Computed properties of Ta2VRu5 (Pbam)

The starting structure is a guess, made by putting other elements into another crystal's structure, and relaxing or resizing it with learned potentials.

Our DFT code relaxed the cell in r2SCAN, with our DFT code's soft PAW datasets, plane waves to 500 eV, Gaussian smearing of 0.1 eV. That geometry also served for the hybrid HSE06 (our DFT code). A copy was also relaxed with PBEsol (our DFT code) and the machine-learned potential PET-OMat-S.

Computing times, on virtual CPUs of a shared AMD EPYC server
Method | k-points | One run
r2SCAN (our DFT code) | 6×3×7 | 87 s on 1 CPU
r2SCAN (VASP) | 6×3×7 | not given
PBEsol (our DFT code) | 6×3×7 | 58 s on 1 CPU
r2SCAN+SOC (our DFT code) | 6×3×7 | 85 s on 4 CPUs
HSE06 (our DFT code) | 6×3×7 | 62 s on 8 CPUs
PET-OMat-S | n/a | under 1 s on 1 CPU
One run is the wall time to compute the 16-atom cell from scratch, at fixed geometry with those k-points, plus any analysis of its bands, orbitals and charges, which differs between methods.

HSE06 tends to make a metal's bands too wide and its moments too large, so a GGA is often nearer to measurement. The density of states is a broadened average over interpolated bands, and can be 20% or more from the value at the Fermi level itself.

data_Ta2VRu5
_symmetry_space_group_name_H-M 'Pbam'
_symmetry_Int_Tables_number 55
_cell_length_a 5.344
_cell_length_b 10.338
_cell_length_c 4.226
_cell_angle_alpha 90
_cell_angle_beta 90
_cell_angle_gamma 90
loop_
_atom_site_label
_atom_site_fract_x
_atom_site_fract_y
_atom_site_fract_z
V1 0 0 0.5
Ru1 0 0.5 0.5
Ru2 0.1702 0.1056 0
Ru3 0.3798 0.2683 0.5
Ta1 0.1525 0.359 0

Property | Method and value
Formation energy (eV/atom) | r2SCAN gives −0.385, PBEsol gives −0.309, PET-OMat-S gives −0.314
Volume per atom (Å³) | r2SCAN gives 14.59, PBEsol gives 14.37, PET-OMat-S gives 14.86
Bulk modulus (GPa) | PBEsol gives 286, PET-OMat-S gives 255
Density of states within 0.4 eV of E_F (states/eV per atom) | r2SCAN gives 0.50, HSE06 gives 0.31, PBEsol gives 0.57
Shear modulus (GPa) | PBEsol gives 120, PET-OMat-S gives 109
Debye temperature from elasticity (K) | PBEsol gives 412, PET-OMat-S gives 395

It has no band gap in r2SCAN, and the states at the Fermi level are mainly Ru d. It has none in HSE06 either.

At 0 K, PBEsol finds no imaginary vibration at the zone centre.